Relaxed crystal structures

Ba2MoO4 (Immm), relaxed in r2SCAN+U:
{"group": "Immm", "cell": {"a": 3.971, "b": 4.116, "c": 13.548}, "sites": [["Ba", "4i", 0, 0, 0.3523], ["Mo", "2a", 0, 0, 0], ["O", "2b", 0, 0.5, 0.5], ["O", "2d", 0.5, 0, 0.5], ["O", "4i", 0, 0, 0.155]]}

NaMoO2 (P63/mmc), relaxed in r2SCAN+U:
{"group": "P6_3/mmc", "cell": {"a": 3.155, "c": 10.975}, "sites": [["Na", "2d", "1/3", "2/3", 0.75], ["Mo", "2a", 0, 0, 0], ["O", "4f", "1/3", "2/3", 0.1051]]}

CaMo2O4 (Pnma), relaxed in r2SCAN+U:
{"group": "Pnma", "cell": {"a": 9.511, "b": 3.102, "c": 11.322}, "sites": [["Ca", "4c", 0.7604, 0.25, 0.6564], ["Mo", "4c", 0.4124, 0.25, 0.1014], ["Mo", "4c", 0.4396, 0.25, 0.6156], ["O", "4c", 0.203, 0.25, 0.1771], ["O", "4c", 0.1208, 0.25, 0.4695], ["O", "4c", 0.5278, 0.25, 0.7839], ["O", "4c", 0.4103, 0.25, 0.4258]]}

NaMoO2 (P63/mmc), relaxed in r2SCAN+U:
{"group": "P6_3/mmc", "cell": {"a": 3.165, "c": 21.752}, "sites": [["Na", "2a", 0, 0, 0], ["Na", "2d", "1/3", "2/3", 0.75], ["Mo", "4f", "1/3", "2/3", 0.1241], ["O", "4f", "1/3", "2/3", 0.5713], ["O", "4e", 0, 0, 0.1769]]}

NaMoO2 (P63mc), relaxed in r2SCAN+U:
{"group": "P6_3mc", "cell": {"a": 3.133, "c": 11.14}, "sites": [["Na", "2b", "1/3", "2/3", 0.265], ["Mo", "2b", "1/3", "2/3", 0.0076], ["O", "2a", 0, 0, 0.9018], ["O", "2b", "1/3", "2/3", 0.6134]]}
